Relaxed structures from a DFT study of CH2C(CH2)CH2O adsorbed on Ru(10-15)

They can include metastable forms and reference structures, such as a clean host or a free molecule. Learned potentials proposed many of the starting structures, and made any amorphous part.

A slab (C4H6ORu80), relaxed in rev-vdW-DF2 with the first 40 atoms held:
91
Lattice="12.5651 0 0 -1.1695 10.7792 0 0 0 25" pbc="T T F"
Ru 6.883 0.747 6
Ru 6.591 3.442 6
Ru 6.299 6.136 6
Ru 6.006 8.831 6
Ru 0.308 0.034 6.134
Ru 0.016 2.728 6.134
Ru -0.276 5.423 6.134
Ru -0.569 8.118 6.134
Ru 4.544 1.856 6.803
Ru 4.252 4.551 6.803
Ru 3.96 7.246 6.803
Ru 3.667 9.941 6.803
Ru 10.535 1.143 6.937
Ru 10.242 3.838 6.937
Ru 9.95 6.533 6.937
Ru 9.657 9.227 6.937
Ru 2.498 0.271 7.607
Ru 2.205 2.966 7.607
Ru 1.913 5.661 7.607
Ru 1.621 8.355 7.607
Ru 8.196 2.252 7.741
Ru 7.903 4.947 7.741
Ru 7.611 7.642 7.741
Ru 7.318 10.337 7.741
Ru 0.159 1.381 8.411
Ru -0.134 4.075 8.411
Ru -0.426 6.77 8.411
Ru -0.718 9.465 8.411
Ru 6.149 0.667 8.544
Ru 5.857 3.362 8.544
Ru 5.564 6.057 8.544
Ru 5.272 8.752 8.544
Ru 10.385 2.49 9.214
Ru 10.092 5.185 9.214
Ru 9.8 7.88 9.214
Ru 9.508 10.574 9.214
Ru 3.81 1.777 9.348
Ru 3.518 4.471 9.348
Ru 3.225 7.166 9.348
Ru 2.933 9.861 9.348
Ru 8.347 0.902 10.009
Ru 8.055 3.602 10.005
Ru 7.765 6.3 10.012
Ru 7.469 8.992 10.008
Ru 1.765 0.188 10.12
Ru 1.481 2.887 10.119
Ru 1.178 5.587 10.116
Ru 0.892 8.279 10.122
Ru 6.001 2.014 10.793
Ru 5.71 4.711 10.795
Ru 5.42 7.405 10.794
Ru 5.128 10.099 10.795
Ru 11.967 1.302 10.945
Ru 11.676 3.97 10.931
Ru 11.092 9.38 10.946
Ru 11.404 6.688 10.959
Ru 3.929 0.427 11.642
Ru 3.64 3.117 11.645
Ru 3.348 5.812 11.643
Ru 3.056 8.516 11.645
Ru 9.621 2.404 11.72
Ru 9.326 5.103 11.717
Ru 9.057 7.794 11.72
Ru 8.753 10.496 11.733
Ru 1.568 1.535 12.327
Ru 1.323 4.2 12.306
Ru 1.015 6.97 12.325
Ru 0.688 9.611 12.334
Ru 7.548 0.822 12.472
Ru 7.258 3.515 12.467
Ru 6.966 6.207 12.472
Ru 6.675 8.905 12.471
Ru 11.883 2.645 13.113
Ru 11.674 5.339 13.132
Ru 11.003 10.774 13.095
Ru 5.323 1.94 13.231
Ru 5.035 4.637 13.23
Ru 4.74 7.331 13.228
Ru 11.315 8.018 13.152
Ru 4.446 10.026 13.23
H 9.846 3.881 14.943
C 10.915 4.096 14.874
O 10.773 7.782 14.98
C 0.191 5.698 15.063
H 11.562 3.253 15.225
H 0.917 4.89 15.192
C 11.368 5.422 15.224
H 9.382 6.257 15.203
H 0.558 6.7 15.292
C 10.394 6.541 15.554
H 10.348 6.684 16.653

A slab (C4H6ORu80), relaxed in rev-vdW-DF2 with the first 40 atoms held:
91
Lattice="12.5651 0 0 -1.1695 10.7792 0 0 0 25" pbc="T T F"
Ru 6.883 0.747 6
Ru 6.591 3.442 6
Ru 6.299 6.136 6
Ru 6.006 8.831 6
Ru 0.308 0.034 6.134
Ru 0.016 2.728 6.134
Ru -0.276 5.423 6.134
Ru -0.569 8.118 6.134
Ru 4.544 1.856 6.803
Ru 4.252 4.551 6.803
Ru 3.96 7.246 6.803
Ru 3.667 9.941 6.803
Ru 10.535 1.143 6.937
Ru 10.242 3.838 6.937
Ru 9.95 6.533 6.937
Ru 9.657 9.227 6.937
Ru 2.498 0.271 7.607
Ru 2.205 2.966 7.607
Ru 1.913 5.661 7.607
Ru 1.621 8.355 7.607
Ru 8.196 2.252 7.741
Ru 7.903 4.947 7.741
Ru 7.611 7.642 7.741
Ru 7.318 10.337 7.741
Ru 0.159 1.381 8.411
Ru -0.134 4.075 8.411
Ru -0.426 6.77 8.411
Ru -0.718 9.465 8.411
Ru 6.149 0.667 8.544
Ru 5.857 3.362 8.544
Ru 5.564 6.057 8.544
Ru 5.272 8.752 8.544
Ru 10.385 2.49 9.214
Ru 10.092 5.185 9.214
Ru 9.8 7.88 9.214
Ru 9.508 10.574 9.214
Ru 3.81 1.777 9.348
Ru 3.518 4.471 9.348
Ru 3.225 7.166 9.348
Ru 2.933 9.861 9.348
Ru 8.349 0.904 10.01
Ru 8.056 3.595 10.009
Ru 7.759 6.298 10.006
Ru 7.474 8.991 10.009
Ru 1.77 0.195 10.118
Ru 1.471 2.888 10.118
Ru 1.176 5.578 10.117
Ru 0.893 8.276 10.117
Ru 6.003 2.016 10.795
Ru 5.71 4.709 10.792
Ru 5.421 7.404 10.791
Ru 5.128 10.102 10.793
Ru 11.97 1.294 10.936
Ru 11.68 3.987 10.948
Ru 11.395 6.695 10.926
Ru 11.091 9.383 10.943
Ru 3.93 0.425 11.641
Ru 3.628 3.123 11.648
Ru 3.344 5.812 11.648
Ru 3.051 8.516 11.642
Ru 9.646 2.402 11.722
Ru 9.323 5.095 11.719
Ru 9.045 7.798 11.73
Ru 8.752 10.49 11.738
Ru 1.57 1.54 12.326
Ru 1.303 4.219 12.321
Ru 1.034 6.945 12.311
Ru 0.703 9.62 12.32
Ru 7.549 0.82 12.473
Ru 7.252 3.515 12.468
Ru 6.964 6.213 12.467
Ru 6.673 8.903 12.47
Ru 11.913 2.678 13.15
Ru 11.534 5.367 13.143
Ru 11.341 8.059 13.1
Ru 11.015 10.7 13.093
Ru 5.319 1.941 13.229
Ru 5.033 4.637 13.229
Ru 4.735 7.331 13.227
Ru 4.446 10.025 13.23
C 10.111 5.069 14.839
H 9.458 5.945 14.828
H 9.613 4.102 14.928
C -0.452 6.443 15.031
O 11.866 2.798 15.071
H 11.521 7.373 15.216
C 11.453 5.193 15.285
H 0.602 6.546 15.302
H 0.739 4.165 15.684
C -0.35 3.976 15.775
H 11.984 3.809 16.846

A slab (C4H6ORu80), relaxed in rev-vdW-DF2 with the first 40 atoms held:
91
Lattice="12.5651 0 0 -1.1695 10.7792 0 0 0 25" pbc="T T F"
Ru 6.883 0.747 6
Ru 6.591 3.442 6
Ru 6.299 6.136 6
Ru 6.006 8.831 6
Ru 0.308 0.034 6.134
Ru 0.016 2.728 6.134
Ru -0.276 5.423 6.134
Ru -0.569 8.118 6.134
Ru 4.544 1.856 6.803
Ru 4.252 4.551 6.803
Ru 3.96 7.246 6.803
Ru 3.667 9.941 6.803
Ru 10.535 1.143 6.937
Ru 10.242 3.838 6.937
Ru 9.95 6.533 6.937
Ru 9.657 9.227 6.937
Ru 2.498 0.271 7.607
Ru 2.205 2.966 7.607
Ru 1.913 5.661 7.607
Ru 1.621 8.355 7.607
Ru 8.196 2.252 7.741
Ru 7.903 4.947 7.741
Ru 7.611 7.642 7.741
Ru 7.318 10.337 7.741
Ru 0.159 1.381 8.411
Ru -0.134 4.075 8.411
Ru -0.426 6.77 8.411
Ru -0.718 9.465 8.411
Ru 6.149 0.667 8.544
Ru 5.857 3.362 8.544
Ru 5.564 6.057 8.544
Ru 5.272 8.752 8.544
Ru 10.385 2.49 9.214
Ru 10.092 5.185 9.214
Ru 9.8 7.88 9.214
Ru 9.508 10.574 9.214
Ru 3.81 1.777 9.348
Ru 3.518 4.471 9.348
Ru 3.225 7.166 9.348
Ru 2.933 9.861 9.348
Ru 8.344 0.902 10.008
Ru 8.058 3.597 10.006
Ru 7.762 6.3 10.006
Ru 7.468 8.99 10.007
Ru 1.77 0.192 10.117
Ru 1.471 2.888 10.116
Ru 1.178 5.58 10.114
Ru 0.888 8.279 10.119
Ru 6.004 2.01 10.811
Ru 5.703 4.71 10.79
Ru 5.41 7.412 10.802
Ru 5.129 10.103 10.795
Ru 11.964 1.297 10.944
Ru 11.682 3.976 10.93
Ru 11.39 6.697 10.942
Ru 11.095 9.388 10.949
Ru 3.93 0.429 11.645
Ru 3.63 3.115 11.642
Ru 3.342 5.817 11.645
Ru 3.051 8.51 11.646
Ru 9.64 2.386 11.711
Ru 9.052 7.824 11.718
Ru 8.749 10.492 11.736
Ru 9.3 5.102 11.77
Ru 1.565 1.54 12.331
Ru 1.304 4.224 12.323
Ru 1.028 6.935 12.318
Ru 0.701 9.625 12.327
Ru 7.549 0.81 12.476
Ru 7.255 3.512 12.481
Ru 6.973 6.196 12.48
Ru 6.671 8.907 12.472
Ru 11.906 2.682 13.133
Ru 11.578 5.374 13.107
Ru 11.334 8.039 13.115
Ru 11.016 10.745 13.09
Ru 5.304 1.935 13.238
Ru 4.974 4.627 13.233
Ru 4.727 7.325 13.234
Ru 4.439 10.02 13.23
O 8.377 5.079 13.713
C 11.071 3.909 14.932
C 10.533 5.268 14.93
C 9.039 5.513 14.921
H 10.293 3.131 15.01
H 8.849 6.594 15.033
C 11.428 6.398 15.072
H 10.95 7.38 15.285
H 11.939 3.735 15.584
H -0.181 6.277 15.585
H 8.561 4.974 15.759

A slab (C4H6ORu80), relaxed in rev-vdW-DF2 with the first 40 atoms held:
91
Lattice="12.5651 0 0 -1.1695 10.7792 0 0 0 25" pbc="T T F"
Ru 6.883 0.747 6
Ru 6.591 3.442 6
Ru 6.299 6.136 6
Ru 6.006 8.831 6
Ru 0.308 0.034 6.134
Ru 0.016 2.728 6.134
Ru -0.276 5.423 6.134
Ru -0.569 8.118 6.134
Ru 4.544 1.856 6.803
Ru 4.252 4.551 6.803
Ru 3.96 7.246 6.803
Ru 3.667 9.941 6.803
Ru 10.535 1.143 6.937
Ru 10.242 3.838 6.937
Ru 9.95 6.533 6.937
Ru 9.657 9.227 6.937
Ru 2.498 0.271 7.607
Ru 2.205 2.966 7.607
Ru 1.913 5.661 7.607
Ru 1.621 8.355 7.607
Ru 8.196 2.252 7.741
Ru 7.903 4.947 7.741
Ru 7.611 7.642 7.741
Ru 7.318 10.337 7.741
Ru 0.159 1.381 8.411
Ru -0.134 4.075 8.411
Ru -0.426 6.77 8.411
Ru -0.718 9.465 8.411
Ru 6.149 0.667 8.544
Ru 5.857 3.362 8.544
Ru 5.564 6.057 8.544
Ru 5.272 8.752 8.544
Ru 10.385 2.49 9.214
Ru 10.092 5.185 9.214
Ru 9.8 7.88 9.214
Ru 9.508 10.574 9.214
Ru 3.81 1.777 9.348
Ru 3.518 4.471 9.348
Ru 3.225 7.166 9.348
Ru 2.933 9.861 9.348
Ru 8.347 0.906 10.01
Ru 8.058 3.6 10.01
Ru 7.758 6.295 10.002
Ru 7.462 8.993 10.013
Ru 1.766 0.194 10.108
Ru 1.476 2.886 10.111
Ru 1.181 5.58 10.111
Ru 0.883 8.277 10.108
Ru 6.005 2.02 10.79
Ru 5.702 4.697 10.808
Ru 5.404 7.408 10.793
Ru 5.128 10.103 10.785
Ru 11.97 1.3 10.932
Ru 11.682 3.994 10.932
Ru 11.387 6.687 10.931
Ru 11.094 9.385 10.93
Ru 3.337 5.81 11.622
Ru 3.037 8.517 11.611
Ru 3.925 0.435 11.655
Ru 9.63 2.406 11.743
Ru 3.643 3.129 11.657
Ru 9.332 5.104 11.743
Ru 9.047 7.798 11.727
Ru 8.754 10.496 11.735
Ru 1.574 1.532 12.327
Ru 1.291 4.229 12.32
Ru 1.001 6.924 12.315
Ru 0.702 9.621 12.32
Ru 7.012 6.189 12.433
Ru 7.548 0.831 12.462
Ru 7.261 3.509 12.475
Ru 6.705 8.873 12.515
Ru 11.891 2.657 13.078
Ru 11.596 5.349 13.078
Ru 11.307 8.042 13.076
Ru 11.013 10.737 13.076
Ru 5.325 1.968 13.219
Ru 4.382 10.058 13.243
Ru 5.054 4.581 13.296
Ru 4.653 7.383 13.306
C 7.156 8.657 14.657
O 4.823 5.898 14.846
H 8.073 8.081 14.824
H 7.263 9.704 14.972
C 5.921 8.002 15.063
C 4.681 8.733 15.089
H 4.805 9.864 15.198
H 6.861 6.066 15.359
C 5.897 6.564 15.563
H 3.845 8.372 15.697
H 5.682 6.494 16.646

A slab (C4H6ORu80), relaxed in rev-vdW-DF2 with the first 40 atoms held:
91
Lattice="12.5651 0 0 -1.1695 10.7792 0 0 0 25" pbc="T T F"
Ru 6.883 0.747 6
Ru 6.591 3.442 6
Ru 6.299 6.136 6
Ru 6.006 8.831 6
Ru 0.308 0.034 6.134
Ru 0.016 2.728 6.134
Ru -0.276 5.423 6.134
Ru -0.569 8.118 6.134
Ru 4.544 1.856 6.803
Ru 4.252 4.551 6.803
Ru 3.96 7.246 6.803
Ru 3.667 9.941 6.803
Ru 10.535 1.143 6.937
Ru 10.242 3.838 6.937
Ru 9.95 6.533 6.937
Ru 9.657 9.227 6.937
Ru 2.498 0.271 7.607
Ru 2.205 2.966 7.607
Ru 1.913 5.661 7.607
Ru 1.621 8.355 7.607
Ru 8.196 2.252 7.741
Ru 7.903 4.947 7.741
Ru 7.611 7.642 7.741
Ru 7.318 10.337 7.741
Ru 0.159 1.381 8.411
Ru -0.134 4.075 8.411
Ru -0.426 6.77 8.411
Ru -0.718 9.465 8.411
Ru 6.149 0.667 8.544
Ru 5.857 3.362 8.544
Ru 5.564 6.057 8.544
Ru 5.272 8.752 8.544
Ru 10.385 2.49 9.214
Ru 10.092 5.185 9.214
Ru 9.8 7.88 9.214
Ru 9.508 10.574 9.214
Ru 3.81 1.777 9.348
Ru 3.518 4.471 9.348
Ru 3.225 7.166 9.348
Ru 2.933 9.861 9.348
Ru 8.366 0.897 10.032
Ru 8.054 3.595 10.009
Ru 7.757 6.293 10.002
Ru 7.478 9 10.026
Ru 1.764 0.191 10.114
Ru 1.471 2.884 10.117
Ru 1.184 5.582 10.119
Ru 0.884 8.277 10.115
Ru 6.003 2.012 10.797
Ru 5.706 4.709 10.793
Ru 5.412 7.403 10.796
Ru 5.125 10.102 10.788
Ru 11.97 1.316 10.939
Ru 11.671 3.999 10.948
Ru 11.387 6.681 10.941
Ru 11.104 9.373 10.93
Ru 3.923 0.432 11.641
Ru 3.636 3.129 11.635
Ru 3.333 5.812 11.639
Ru 3.047 8.503 11.645
Ru 9.625 2.426 11.736
Ru 9.327 5.097 11.72
Ru 9.046 7.775 11.698
Ru 8.716 10.473 11.843
Ru 1.586 1.536 12.328
Ru 1.27 4.228 12.331
Ru 1.02 6.917 12.322
Ru 0.724 9.633 12.318
Ru 7.524 0.838 12.476
Ru 7.248 3.514 12.473
Ru 6.955 6.207 12.465
Ru 6.637 8.878 12.472
Ru 11.903 2.681 13.084
Ru 11.594 5.356 13.101
Ru 11.064 10.739 13.093
Ru 5.304 1.943 13.232
Ru 5.022 4.635 13.23
Ru 4.719 7.322 13.232
Ru 11.3 8.061 13.159
Ru 4.426 10.024 13.224
O 9.18 10.473 13.958
H 8.222 8.69 14.491
C 9.037 9.353 14.849
H 9.428 6.584 14.922
C 10.371 7.13 15.002
C 10.319 8.562 14.998
C 11.543 9.315 15.038
H -1.096 10.405 15.247
H -0.108 8.89 15.461
H 11.143 6.641 15.609
H 8.738 9.761 15.835
